Relaxed surfaces of ZnIr2Te (P4/nmm)

Miller indices refer to the conventional cell with roughly a = 4.0 Å, c = 9.7 Å. A slab's termination, or an adsorbate's site, needn't be the most stable one. Unless it was free, the lattice is the bulk crystal's, which may come from another functional.

A (001) slab (4 Ir, 2 Te and 2 Zn atoms), relaxed in RPBE:
8
Lattice="4.0361 0 0 0 4.0361 0 0 0 21.1407" pbc="T T F"
Te 2.018 0 7.13
Ir 0 0 8.775
Ir 2.018 2.018 8.775
Zn 0 2.018 10.463
Zn 2.018 0 10.678
Ir 0 0 12.366
Ir 2.018 2.018 12.366
Te 0 2.018 14.011

A (001) slab with H added as an adsorbate (1 H, 16 Ir, 8 Te and 8 Zn atoms), relaxed in RPBE with the first 16 atoms held:
33
Lattice="8.0721 0 0 0 8.0721 0 0 0 21.1407" pbc="T T F"
Te 2.018 0 5.88
Te 6.054 0 5.88
Te 2.018 4.036 5.88
Te 6.054 4.036 5.88
Ir 0 0 7.525
Ir 4.036 0 7.525
Ir 2.018 2.018 7.525
Ir 6.054 2.018 7.525
Ir 0 4.036 7.525
Ir 4.036 4.036 7.525
Ir 2.018 6.054 7.525
Ir 6.054 6.054 7.525
Zn 0 2.018 9.213
Zn 4.036 2.018 9.213
Zn 0 6.054 9.213
Zn 4.036 6.054 9.213
Zn 2.017 0.001 9.377
Zn 2.022 4.025 9.417
Zn 6.041 4.05 9.425
Zn 6.066 8.068 9.417
Ir 4.048 0 11.104
Ir 6.051 2.018 11.082
Ir 0 4.039 11.081
Ir 4.019 4.029 11.12
Ir 2.018 6.043 11.104
Ir 6.061 6.071 11.12
Ir 8.071 0.004 11.182
Ir 2.015 2.02 11.181
H 1.732 0.284 11.545
Te 4.082 2.022 12.773
Te 8.003 2.088 12.786
Te 4.042 6.049 12.757
Te 8.068 6.008 12.773

A (001) slab with H added as an adsorbate (1 H, 16 Ir, 8 Te and 8 Zn atoms), relaxed in RPBE with the first 16 atoms held:
33
Lattice="8.0721 0 0 0 8.0721 0 0 0 21.1407" pbc="T T F"
Te 2.018 0 5.88
Te 6.054 0 5.88
Te 2.018 4.036 5.88
Te 6.054 4.036 5.88
Ir 0 0 7.525
Ir 4.036 0 7.525
Ir 2.018 2.018 7.525
Ir 6.054 2.018 7.525
Ir 0 4.036 7.525
Ir 4.036 4.036 7.525
Ir 2.018 6.054 7.525
Ir 6.054 6.054 7.525
Zn 0 2.018 9.213
Zn 4.036 2.018 9.213
Zn 0 6.054 9.213
Zn 4.036 6.054 9.213
Zn 6.054 0.009 9.417
Zn 2.018 4.038 9.425
Zn 6.054 4.038 9.361
Zn 2.018 8.058 9.426
Ir 4.042 0.002 11.103
Ir 8.067 0.002 11.103
Ir 2.018 2.02 11.085
Ir 4.045 4.035 11.145
Ir 8.063 4.035 11.145
Ir 2.018 6.031 11.121
Ir 6.054 6.066 11.109
Ir 6.054 2.014 11.181
H 6.054 3.753 11.48
Te 0.058 1.983 12.781
Te 3.978 1.983 12.781
Te 0.007 6.08 12.767
Te 4.029 6.08 12.767

A (001) slab with O2H added as an adsorbate (1 H, 16 Ir, 2 O, 8 Te and 8 Zn atoms), relaxed in RPBE with the first 16 atoms held:
35
Lattice="8.0721 0 0 0 8.0721 0 0 0 21.1407" pbc="T T F"
Te 2.018 0 5.88
Te 6.054 0 5.88
Te 2.018 4.036 5.88
Te 6.054 4.036 5.88
Ir 0 0 7.525
Ir 4.036 0 7.525
Ir 2.018 2.018 7.525
Ir 6.054 2.018 7.525
Ir 0 4.036 7.525
Ir 4.036 4.036 7.525
Ir 2.018 6.054 7.525
Ir 6.054 6.054 7.525
Zn 0 2.018 9.213
Zn 4.036 2.018 9.213
Zn 0 6.054 9.213
Zn 4.036 6.054 9.213
Zn 2.023 4.036 9.426
Zn 6.059 4.036 9.435
Zn 2.028 8.071 9.437
Zn 6.045 8.071 9.435
Ir 0.002 -0.001 11.085
Ir 4.031 0.001 11.123
Ir 2.003 2.031 11.125
Ir 6.061 2.022 11.124
Ir 0.016 4.039 11.107
Ir 4.036 4.037 11.119
Ir 1.998 6.038 11.128
Ir 6.065 6.048 11.129
Te 4.034 2.018 12.769
Te 8.052 1.982 12.799
Te 4.034 6.055 12.767
Te 8.048 6.104 12.816
O 7.256 8.016 14.317
O 7.873 7.99 15.637
H 7.085 7.919 16.207
